Relaxed surfaces of Y3ZrO (Pm-3m)

Miller indices refer to the conventional cell with roughly a = 4.9 Å. A slab's termination, or an adsorbate's site, needn't be the most stable one. Unless it was free, the lattice is the bulk crystal's, which may come from another functional.

A (100) slab (4 O, 12 Y and 4 Zr atoms, net moment 1.8 μB), relaxed in r2SCAN with the first 10 atoms held:
20
Lattice="4.9553 0 0 0 4.9553 0 0 0 31.908" pbc="T T F"
Y 2.478 0 12.395
Y 0 2.478 12.395
O 2.478 2.478 12.395
Zr 0 0 14.768
Y 2.478 2.478 14.768
Y 2.478 0 17.14
Y 0 2.478 17.14
O 2.478 2.478 17.14
Zr 0 0 19.513
Y 2.478 2.478 19.513
Y 2.478 0 7.742
Y 0 2.478 7.742
O 2.478 2.478 7.651
Y 2.478 2.478 10.009
Zr 0 0 10.059
Y 2.478 0 21.888
Y 0 2.478 21.888
O 2.478 2.478 21.896
Zr 0 0 24.109
Y 2.478 2.478 24.208

A (111) slab (8 O, 24 Y and 8 Zr atoms, net moment 1.1 μB), relaxed in r2SCAN:
40
Lattice="7.0079 0 0 0 11.7973 0 0 0 26.575" pbc="T T F"
O 0 11.494 8.263
Y 1.759 10.537 9
Y 5.249 10.537 9
Y 0 1.683 9.054
Y 1.663 4.57 9.08
Y 5.345 4.57 9.08
Y 3.504 7.649 9.051
Zr 0 7.506 9.223
Zr 3.504 1.868 9.269
O 3.504 9.525 10.447
O 0 3.619 10.54
Zr 3.504 5.528 11.62
Y 0 5.598 11.843
Y 3.504 11.502 11.788
Y 1.738 8.54 11.885
Y 5.27 8.54 11.885
Y 1.737 2.638 11.954
Y 5.27 2.638 11.954
Zr 0 11.463 11.958
O 3.504 1.571 13.297
O 0 7.454 13.278
Y 1.766 6.387 14.621
Y 5.241 6.387 14.621
Zr 3.504 9.359 14.617
Y 1.766 0.485 14.69
Y 5.242 0.485 14.69
Y 3.504 3.427 14.732
Y 0 9.32 14.787
Zr 0 3.496 14.955
O 3.504 5.406 16.035
O 0 11.297 16.128
Zr 0 7.156 17.306
Zr 3.504 1.519 17.352
Y 0 1.376 17.524
Y 1.841 4.454 17.494
Y 5.167 4.454 17.494
Y 3.504 7.342 17.521
Y 1.745 10.285 17.575
Y 5.263 10.285 17.575
O 3.504 9.328 18.312

A (221) slab (8 O, 24 Y and 8 Zr atoms, net moment 2 μB), relaxed in r2SCAN with the first 13 atoms held:
40
Lattice="7.0079 0 0 3.5039 10.1165 0 0 0 28.4482" pbc="T T F"
Y 1.752 4.857 12.581
Y 5.256 4.857 12.581
O 7.008 9.915 12.581
Y 3.504 2.024 13.402
Zr 7.008 2.024 13.402
O 3.504 4.25 14.224
Y 5.256 9.308 14.224
Y 8.76 9.308 14.224
Y 3.504 6.476 15.046
Zr 7.008 6.476 15.046
Y 1.752 3.643 15.868
Y 5.256 3.643 15.868
O 3.504 8.701 15.868
Y 1.722 1.787 7.913
Y 5.286 1.787 7.913
Y 3.504 9.004 8.377
Zr 7.008 8.975 8.551
Y 5.318 5.864 9.235
Y 8.697 5.864 9.235
O 7.008 1.063 9.32
Zr 3.504 3.241 10.203
Y 7.008 3.143 10.403
Y 1.768 0.326 10.918
Y 5.24 0.326 10.918
O 7.008 5.439 10.88
Zr 3.504 7.574 11.494
Y 7.008 7.673 11.696
Y 7.008 0.829 16.696
Zr 3.504 0.876 16.962
Y 5.221 8.083 17.442
Y 8.794 8.083 17.442
O 7.008 3.113 17.546
Zr 3.504 5.18 18.208
Y 7.008 5.376 18.426
O 7.008 7.531 18.787
Y 1.678 2.454 19.143
Y 5.33 2.454 19.143
O 3.504 1.336 19.246
Zr 3.504 9.698 19.755
Y 7.008 9.411 19.913

A (111) slab (8 O, 24 Y and 8 Zr atoms), relaxed in r2SCAN with the first 20 atoms held:
40
Lattice="7.0079 0 0 0 11.7973 0 0 0 25.1656" pbc="T T F"
Y 1.752 2.604 10.469
Y 5.256 2.604 10.469
Y 0 5.553 10.469
Zr 3.504 5.553 10.469
Y 1.752 8.502 10.469
Y 5.256 8.502 10.469
Zr 0 11.452 10.469
Y 3.504 11.452 10.469
O 3.504 1.563 11.878
O 0 7.462 11.878
Y 1.752 0.522 13.287
Y 5.256 0.522 13.287
Zr 0 3.472 13.287
Y 3.504 3.472 13.287
Y 1.752 6.421 13.287
Y 5.256 6.421 13.287
Y 0 9.37 13.287
Zr 3.504 9.37 13.287
O 3.504 5.38 14.697
O 0 11.279 14.697
Y 0 1.739 7.646
Y 3.504 7.638 7.646
Y 1.692 4.624 7.711
Y 5.316 4.624 7.711
Y 1.812 10.523 7.711
Y 5.196 10.523 7.711
Zr 3.504 1.7 7.806
Zr 0 7.599 7.806
O 0 3.608 9.086
O 3.504 9.507 9.086
Zr 3.504 1.401 15.886
Zr 0 7.3 15.886
Y 0 1.431 16.136
Y 3.504 7.33 16.136
Y 1.76 4.404 16.192
Y 5.248 4.404 16.192
Y 1.744 10.303 16.192
Y 5.264 10.303 16.192
O 0 3.423 16.894
O 3.504 9.322 16.894

A (221) slab (8 O, 24 Y and 8 Zr atoms, net moment 1.1 μB), relaxed in r2SCAN with the first 15 atoms held:
40
Lattice="7.0079 0 0 3.5039 10.1165 0 0 0 27.6265" pbc="T T F"
Y 1.752 4.857 11.759
Y 5.256 4.857 11.759
O 7.008 9.915 11.759
Y 3.504 2.024 12.581
Zr 7.008 2.024 12.581
O 3.504 4.25 13.402
Y 5.256 9.308 13.402
Y 8.76 9.308 13.402
Y 3.504 6.476 14.224
Zr 7.008 6.476 14.224
Y 1.752 3.643 15.046
Y 5.256 3.643 15.046
O 3.504 8.701 15.046
Zr 3.504 0.811 15.868
Y 7.008 0.811 15.868
Y 3.504 9.278 7.64
Zr 7.008 8.8 7.863
Y 5.336 6.06 8.493
Y 8.68 6.06 8.493
O 7.008 0.952 8.83
Y 7.008 3.148 9.215
Zr 3.504 3.397 9.379
O 7.008 5.392 10.109
Y 1.795 0.4 10.179
Y 5.213 0.4 10.179
Zr 3.504 7.625 10.711
Y 7.008 7.679 10.957
O 7.008 3.028 16.743
Y 5.25 8.174 16.689
Y 8.766 8.174 16.689
Y 7.008 5.329 17.231
Zr 3.504 5.351 17.401
O 7.008 7.407 18.331
Y 1.741 2.591 18.413
Y 5.266 2.591 18.413
Zr 3.504 9.461 19.075
O 3.504 1.686 19.213
Y 7.008 9.661 19.233
Y 5.309 6.678 19.735
Y 8.707 6.678 19.735

A (211) slab (12 O, 36 Y and 12 Zr atoms), relaxed in r2SCAN with the first 20 atoms held:
60
Lattice="10.7061 0 0 -2.2936 10.8405 0 0 0 26.3435" pbc="T T F"
Zr 1.913 2.67 11.666
Y 4.016 5.38 11.666
O 9.369 5.38 11.666
Zr 6.119 8.09 11.666
O 2.869 10.8 11.666
Y 8.222 10.8 11.666
Y 7.266 0.405 12.67
Y 9.369 3.115 12.67
Y 0.766 5.825 12.67
Y 2.869 8.535 12.67
Y 4.016 0.85 13.674
O 9.369 0.85 13.674
Zr 6.119 3.56 13.674
O 2.869 6.27 13.674
Y 8.222 6.27 13.674
Zr -0.381 8.98 13.674
Y 0.766 1.295 14.678
Y 2.869 4.005 14.678
Y 4.972 6.715 14.678
Y 7.075 9.425 14.678
Zr 4.254 0.889 7.827
Y 6.353 3.523 7.804
Zr 8.46 6.309 7.827
Y -0.147 8.943 7.804
O 1.067 3.375 8.328
O 5.273 8.795 8.328
Y 0.944 1.277 8.569
Y 3.075 4.006 8.574
Y 5.15 6.697 8.569
Y 7.281 9.426 8.574
Y -0.234 4.505 9.61
O 5.183 4.472 9.632
O -1.317 9.892 9.632
Y 3.972 9.925 9.61
Zr 8.38 1.771 9.765
Zr 1.88 7.191 9.765
Y 5.129 2.225 10.662
Y 7.26 4.94 10.684
Y -1.371 7.645 10.662
Y 0.76 10.36 10.684
Y 8.252 1.758 15.635
Y 1.752 7.178 15.635
O 2.894 1.721 15.729
O 7.101 7.141 15.729
Zr -0.321 4.408 15.862
Zr 3.886 9.829 15.862
Y 5.024 2.241 16.631
Y 7.089 4.882 16.62
Y -1.476 7.661 16.631
Y 0.589 10.303 16.62
Zr 10.188 0.025 17.593
O 7.066 2.668 17.622
Zr 3.688 5.445 17.593
O 0.566 8.088 17.622
Y 1.823 2.558 17.673
Y 6.029 7.978 17.673
Y 7.096 0.456 18.482
Y 0.596 5.876 18.482
Y 9.052 3.034 18.592
Y 2.552 8.454 18.592

A (210) slab (12 O, 36 Y and 12 Zr atoms, net moment 0.3 μB), relaxed in r2SCAN:
60
Lattice="9.9107 0 0 0 10.7061 0 0 0 28.4778" pbc="T T F"
Y 2.407 3.318 7.747
Zr 9.891 8.607 7.896
Y 9.471 5.113 8.613
Y 5.145 5.007 8.787
O 2.881 5.136 8.762
Y 2.551 10.453 8.879
Y 7.412 10.675 8.878
O 7.336 5.284 9.009
Y 2.461 7.179 9.668
Zr 0.14 1.963 9.825
Y 7.394 7.392 9.824
Zr 4.807 1.894 9.899
O 2.539 9.316 10.906
Y 0.015 9.383 10.889
O 7.365 9.484 10.898
Y 7.426 3.932 10.982
Y 2.487 4.034 10.985
Y 4.942 9.411 11.054
Zr 9.909 6.111 11.9
Zr 4.98 6.132 12.043
Y 2.468 0.755 12.087
Y 7.447 0.759 12.155
Y 2.469 8.161 13.055
Y 7.447 8.203 13.119
Y 0.013 2.876 13.163
O 2.485 2.882 13.18
Y 4.946 2.876 13.156
O 7.434 2.864 13.178
Y 7.439 4.975 14.22
Zr -0.001 10.292 14.201
Y 2.484 4.97 14.258
Zr 4.954 10.358 14.277
O 2.479 7.08 15.3
Y 4.968 7.068 15.314
O 7.44 7.063 15.298
Y 9.901 7.068 15.322
Y 2.492 1.741 15.359
Y 7.424 1.784 15.423
Y 2.492 9.186 16.323
Zr 0.024 3.812 16.435
Y 7.423 9.189 16.39
Zr 4.953 3.834 16.578
Y 9.897 0.533 17.424
Y 7.442 5.911 17.492
Y 2.471 6.013 17.496
O 2.41 0.461 17.58
Y 4.97 0.562 17.589
O 7.494 0.629 17.572
Zr 9.763 8.051 18.578
Y 2.439 2.552 18.654
Zr 5.095 7.981 18.653
Y 7.417 2.766 18.81
O 2.381 4.661 19.469
Y 2.457 9.976 19.599
Y 7.506 10.197 19.598
O 7.836 4.808 19.716
Y 0.19 4.937 19.69
Y 4.516 4.831 19.865
Zr 4.936 1.337 20.582
Y 7.362 6.626 20.731
